Relaxed structures from a DFT study of the ligand transfer F* + SiCl2(CH3)2 → Cl* + SiFCl(CH3)2, which hands Cl to a top Al atom (originally bonded to 2 O and 2 F) on amorphous Al2O3 with 7.2 F per nm²

They can include metastable forms and reference structures, such as a clean host or a free molecule. Learned potentials proposed many of the starting structures, and made any amorphous part.

A slab (Al36C2Cl2F8H12O53Si), relaxed in r2SCAN+rVV10 with the first 52 atoms held:
114
Lattice="10.3634 0 0 -0.0736 10.699 0 0 0 27.5" pbc="T T F"
H 0.559 4.656 6
H 9.607 0.713 6.199
H 5.632 10.403 6.731
O 0.467 5.129 6.829
O 9.748 10.666 6.761
H 9.216 6.821 7.071
O 5.081 10.394 7.52
H 5.85 3.325 7.611
H 1.074 0.032 7.696
O 8.667 6.339 7.703
O 9.895 2.857 7.856
O 7.309 9.059 7.923
O 7.394 1.112 8.008
O 5.21 2.731 8.013
O 2.407 3.369 8.13
Al 9.449 4.684 8.081
Al 1.776 5.05 8.104
O 2.843 6.349 8.106
Al 8.641 10.293 8.097
O 1.708 0.529 8.281
Al 1.059 2.227 8.485
Al 5.694 1.061 8.626
O 7.882 4.029 8.639
O 9.609 8.793 8.656
Al 8.473 2.212 8.85
Al 5.698 9.097 8.78
Al 8.071 7.672 8.858
O 3.776 9.044 9.201
Al 3.864 3.176 9.336
O 0.419 4.942 9.326
O 9.387 0.712 9.424
Al 3.141 7.388 9.432
O 4.031 1.361 9.509
O 6.329 7.542 9.528
Al 2.936 10.63 9.5
O 5.972 10.427 9.972
Al 6.879 4.149 10.114
O 0.801 2.328 10.245
O 5.134 4.168 10.174
Al 10.305 8.272 10.16
O 1.593 7.613 10.329
O 9.011 7.104 10.36
O 7.605 2.534 10.503
O 2.728 4.054 10.619
Al 0.226 0.58 10.739
O 4.096 6.629 10.674
Al 0.954 4.024 10.781
O 1.936 10.629 10.955
O 7.274 5.504 11.122
Al 5.875 6.843 11.183
O 9.971 9.604 11.252
Al 4.009 4.947 11.604
Al 5.918 10.107 11.645
Al 8.882 5.891 11.704
O 10.039 4.492 11.913
Al 1.991 7.347 12.035
Al 8.089 1.857 12.079
O 9.799 1.289 12.233
O 6.337 8.445 12.202
O 2.376 5.755 12.424
O 6.966 0.568 12.54
O 5.288 5.873 12.577
O 4.441 10.567 12.56
O 0.329 7.513 12.707
Al 2.601 10.445 12.685
Al 10.045 9.194 12.942
O 2.811 8.561 13.045
O 2.353 1.538 13.201
O 8.03 3.177 13.232
O 3.716 3.951 13.166
O 8.712 5.886 13.535
Al 0.621 1.294 13.599
O 0.917 10.255 13.582
Al 9.606 4.149 13.776
Al 5.53 0.523 13.914
Al 7.033 8.545 13.905
O 8.762 8.625 13.914
O 5.474 2.272 14.042
Al 2.453 4.954 14.029
Al 3.65 2.446 14.07
Al 5.236 5.924 14.289
Al 10.171 6.785 14.293
O 0.7 5.207 14.388
O 10.333 2.582 14.549
Al 6.898 3.142 14.611
Al 2.889 7.921 14.718
O 3.54 6.267 14.794
O 6.52 7.112 14.774
O 6.492 10.049 14.784
F 3.98 0.753 14.928
O 6.23 4.701 15.063
F 2.728 3.456 15.247
F 1.186 7.713 15.163
Al 7.72 5.78 15.293
F 9.37 0.157 15.502
O 8.674 4.233 15.462
O 7.592 1.907 15.734
F 3.689 8.928 15.732
F 9.172 6.801 15.784
Al 7.71 0.143 15.925
Al 9.246 2.621 15.969
H 0.216 5.403 17.447
F 7.375 10.242 17.434
F 9.887 2.331 17.455
Cl 7.183 5.974 17.726
H 9.664 8.456 17.72
C 10.268 5.286 18.487
H 9.991 4.246 18.652
C 9.303 8.234 18.725
Si 8.916 6.453 18.913
H 8.439 8.867 18.922
H 0.759 5.518 19.129
H 10.092 8.488 19.437
Cl 8.23 6.077 20.804

A slab (Al36C2Cl2F8H12O53Si), relaxed in r2SCAN+rVV10 with the first 52 atoms held:
114
Lattice="10.3634 0 0 -0.0736 10.699 0 0 0 27.5" pbc="T T F"
H 0.559 4.656 6
H 9.607 0.713 6.199
H 5.632 10.403 6.731
O 0.467 5.129 6.829
O 9.748 10.666 6.761
H 9.216 6.821 7.071
O 5.081 10.394 7.52
H 5.85 3.325 7.611
H 1.074 0.032 7.696
O 8.667 6.339 7.703
O 9.895 2.857 7.856
O 7.309 9.059 7.923
O 7.394 1.112 8.008
O 5.21 2.731 8.013
O 2.407 3.369 8.13
Al 9.449 4.684 8.081
Al 1.776 5.05 8.104
O 2.843 6.349 8.106
Al 8.641 10.293 8.097
O 1.708 0.529 8.281
Al 1.059 2.227 8.485
Al 5.694 1.061 8.626
O 7.882 4.029 8.639
O 9.609 8.793 8.656
Al 8.473 2.212 8.85
Al 5.698 9.097 8.78
Al 8.071 7.672 8.858
O 3.776 9.044 9.201
Al 3.864 3.176 9.336
O 0.419 4.942 9.326
O 9.387 0.712 9.424
Al 3.141 7.388 9.432
O 4.031 1.361 9.509
O 6.329 7.542 9.528
Al 2.936 10.63 9.5
O 5.972 10.427 9.972
Al 6.879 4.149 10.114
O 0.801 2.328 10.245
O 5.134 4.168 10.174
Al 10.305 8.272 10.16
O 1.593 7.613 10.329
O 9.011 7.104 10.36
O 7.605 2.534 10.503
O 2.728 4.054 10.619
Al 0.226 0.58 10.739
O 4.096 6.629 10.674
Al 0.954 4.024 10.781
O 1.936 10.629 10.955
O 7.274 5.504 11.122
Al 5.875 6.843 11.183
O 9.971 9.604 11.252
Al 4.009 4.947 11.604
Al 5.912 10.121 11.647
Al 8.883 5.896 11.699
O 10.038 4.501 11.908
Al 1.994 7.34 12.037
Al 8.098 1.859 12.079
O 9.798 1.275 12.248
O 6.332 8.452 12.194
O 2.378 5.746 12.424
O 6.959 0.583 12.543
O 5.287 5.87 12.574
O 4.438 10.579 12.569
O 0.327 7.504 12.71
Al 2.593 10.45 12.688
Al 10.048 9.182 12.934
O 2.835 8.543 13.039
O 8.04 3.18 13.234
O 3.719 3.937 13.17
O 2.324 1.519 13.261
O 8.711 5.901 13.529
O 0.949 10.211 13.552
Al 0.564 1.239 13.677
Al 9.62 4.16 13.756
Al 5.524 0.524 13.93
Al 7.025 8.538 13.887
O 8.754 8.642 13.919
Al 2.451 4.945 14.031
O 5.483 2.268 14.101
Al 3.64 2.438 14.09
Al 5.225 5.908 14.285
Al 10.177 6.79 14.31
O 0.702 5.223 14.387
O 0.006 2.647 14.543
Al 6.929 3.134 14.629
Al 2.896 7.914 14.711
O 3.536 6.256 14.795
O 6.503 7.115 14.759
O 6.524 10.058 14.77
F 3.99 0.731 14.95
O 6.241 4.698 15.048
F 9.516 0.281 15.064
Al 7.717 5.798 15.247
F 1.19 7.725 15.167
F 2.738 3.468 15.264
O 8.667 4.265 15.458
Al 7.912 0.127 15.716
O 7.695 1.889 15.732
F 3.715 8.903 15.732
F 9.143 6.81 15.785
Al 9.308 2.713 15.983
F 7.967 10.032 17.158
F 9.981 2.364 17.437
Cl 6.993 5.861 17.71
H 9.473 8.334 17.839
H 10.16 6.789 18.407
H 6.429 8.994 18.643
C 9.54 7.644 18.679
Si 7.864 7.112 19.209
H 10.012 8.164 19.517
C 6.611 8.411 19.546
H 5.677 7.968 19.891
H 6.982 9.087 20.32
Cl 8.021 5.853 20.82

A slab (Al36C2Cl2F8H12O53Si), relaxed in r2SCAN+rVV10 with the first 52 atoms held:
114
Lattice="10.3634 0 0 -0.0736 10.699 0 0 0 27.5" pbc="T T F"
H 0.559 4.656 6
H 9.607 0.713 6.199
H 5.632 10.403 6.731
O 0.467 5.129 6.829
O 9.748 10.666 6.761
H 9.216 6.821 7.071
O 5.081 10.394 7.52
H 5.85 3.325 7.611
H 1.074 0.032 7.696
O 8.667 6.339 7.703
O 9.895 2.857 7.856
O 7.309 9.059 7.923
O 7.394 1.112 8.008
O 5.21 2.731 8.013
O 2.407 3.369 8.13
Al 9.449 4.684 8.081
Al 1.776 5.05 8.104
O 2.843 6.349 8.106
Al 8.641 10.293 8.097
O 1.708 0.529 8.281
Al 1.059 2.227 8.485
Al 5.694 1.061 8.626
O 7.882 4.029 8.639
O 9.609 8.793 8.656
Al 8.473 2.212 8.85
Al 5.698 9.097 8.78
Al 8.071 7.672 8.858
O 3.776 9.044 9.201
Al 3.864 3.176 9.336
O 0.419 4.942 9.326
O 9.387 0.712 9.424
Al 3.141 7.388 9.432
O 4.031 1.361 9.509
O 6.329 7.542 9.528
Al 2.936 10.63 9.5
O 5.972 10.427 9.972
Al 6.879 4.149 10.114
O 0.801 2.328 10.245
O 5.134 4.168 10.174
Al 10.305 8.272 10.16
O 1.593 7.613 10.329
O 9.011 7.104 10.36
O 7.605 2.534 10.503
O 2.728 4.054 10.619
Al 0.226 0.58 10.739
O 4.096 6.629 10.674
Al 0.954 4.024 10.781
O 1.936 10.629 10.955
O 7.274 5.504 11.122
Al 5.875 6.843 11.183
O 9.971 9.604 11.252
Al 4.009 4.947 11.604
Al 5.91 10.11 11.644
Al 8.883 5.889 11.701
O 10.037 4.488 11.911
Al 1.993 7.348 12.037
Al 8.087 1.854 12.079
O 9.798 1.29 12.234
O 6.323 8.448 12.201
O 2.379 5.757 12.425
O 6.96 0.569 12.542
O 5.289 5.871 12.576
O 4.436 10.573 12.562
O 0.331 7.511 12.712
Al 2.597 10.447 12.687
Al 10.041 9.192 12.942
O 2.812 8.563 13.049
O 2.349 1.539 13.204
O 8.028 3.175 13.23
O 3.717 3.948 13.166
O 8.715 5.884 13.53
Al 0.618 1.292 13.603
O 0.914 10.254 13.584
Al 9.605 4.137 13.772
Al 5.531 0.528 13.915
Al 7.023 8.556 13.902
O 8.744 8.637 13.893
Al 2.455 4.949 14.029
O 5.477 2.275 14.057
Al 3.651 2.445 14.072
Al 5.233 5.924 14.287
Al 10.187 6.767 14.295
O 0.701 5.189 14.378
O 10.324 2.57 14.562
Al 6.906 3.145 14.619
Al 2.89 7.919 14.72
O 3.539 6.265 14.794
O 6.516 7.117 14.769
O 6.484 10.055 14.793
F 3.977 0.753 14.928
O 6.232 4.707 15.064
F 2.732 3.455 15.25
F 1.189 7.703 15.164
Al 7.726 5.787 15.256
F 9.358 0.109 15.54
O 8.666 4.236 15.452
O 7.602 1.911 15.743
F 3.689 8.924 15.737
F 9.161 6.814 15.763
Al 7.699 0.146 15.943
Al 9.25 2.641 15.994
F 9.876 2.321 17.478
F 7.322 10.268 17.457
H 9.669 8.478 17.61
Cl 7.236 5.974 17.75
Cl 0.154 5.328 18.243
C 9.363 8.273 18.636
Si 8.974 6.499 18.887
H 8.508 8.909 18.865
H 10.193 8.539 19.297
C 8.497 6.011 20.599
H 8.272 4.946 20.651
H 7.621 6.573 20.929
H 9.322 6.222 21.283
